Monoclinic Hf2Zr2S5O from first principles

Hf2Zr2S5O was modelled from HfZrS3 (C2/m; itself a constructed crystal) by replacing 16.7% of the S by O in an ordered pattern.

How was it computed?
The geometry is from r2SCAN (VASP, 520 eV cutoff) under symmetry constraints. Values from PBEsol (VASP) and the machine-learned potential MACE-MPA-0 follow a separate relaxation.

Computing times, on virtual CPUs of a shared Intel Xeon server
Method | k-points | One run
r2SCAN (VASP) | 6×6×6 | not given
r2SCAN (GPAW) | 6×6×6 | 7.6 min on 8 CPUs
PBEsol (VASP) | 6×6×6 | not given
MS-PBEl (VASP) | 6×6×6 | not given
MACE-MPA-0 | n/a | under 1 s on 1 CPU
One run is the wall time to compute the 10-atom cell from scratch, at fixed geometry with those k-points, plus any analysis of its bands, orbitals and charges, which differs between methods.

The formation energy's elemental references include the S8 molecule. The density of states is a broadened average over interpolated bands, and can be 20% or more from the value at the Fermi level itself.

Where are the atoms?
data_Hf2Zr2S5O
_symmetry_space_group_name_H-M 'Cm'
_symmetry_Int_Tables_number 8
_cell_length_a 6.088
_cell_length_b 10.524
_cell_length_c 6.063
_cell_angle_alpha 90
_cell_angle_beta 104.99
_cell_angle_gamma 90
loop_
_atom_site_label
_atom_site_fract_x
_atom_site_fract_y
_atom_site_fract_z
O1 0.3134 0 0.8225
S1 0.7422 0 0.2362
S2 0.2505 0.3225 0.7241
S3 0.2283 0.1639 0.2574
Zr1 0.0036 0 0.9553
Zr2 0.4986 0 0.533
Hf1 0.4922 0.1705 0.995

What does the calculation predict?
Method | Formation energy (eV/atom) | Volume per atom (Å³) | Bulk modulus (GPa) | Density of states within 0.4 eV of E_F (states/eV per atom)
r2SCAN | −2.029 | 18.76 | n/a | 0.37
PBEsol | −1.900 | 18.04 | n/a | 0.38
MACE-MPA-0 | −1.792 | 18.82 | 74 | n/a

It has no band gap in r2SCAN, and the states at the Fermi level are mainly Zr d and Hf d.

What is known of its stability?
At 0 K, MACE-MPA-0 finds no imaginary vibration in a supercell of 80 atoms.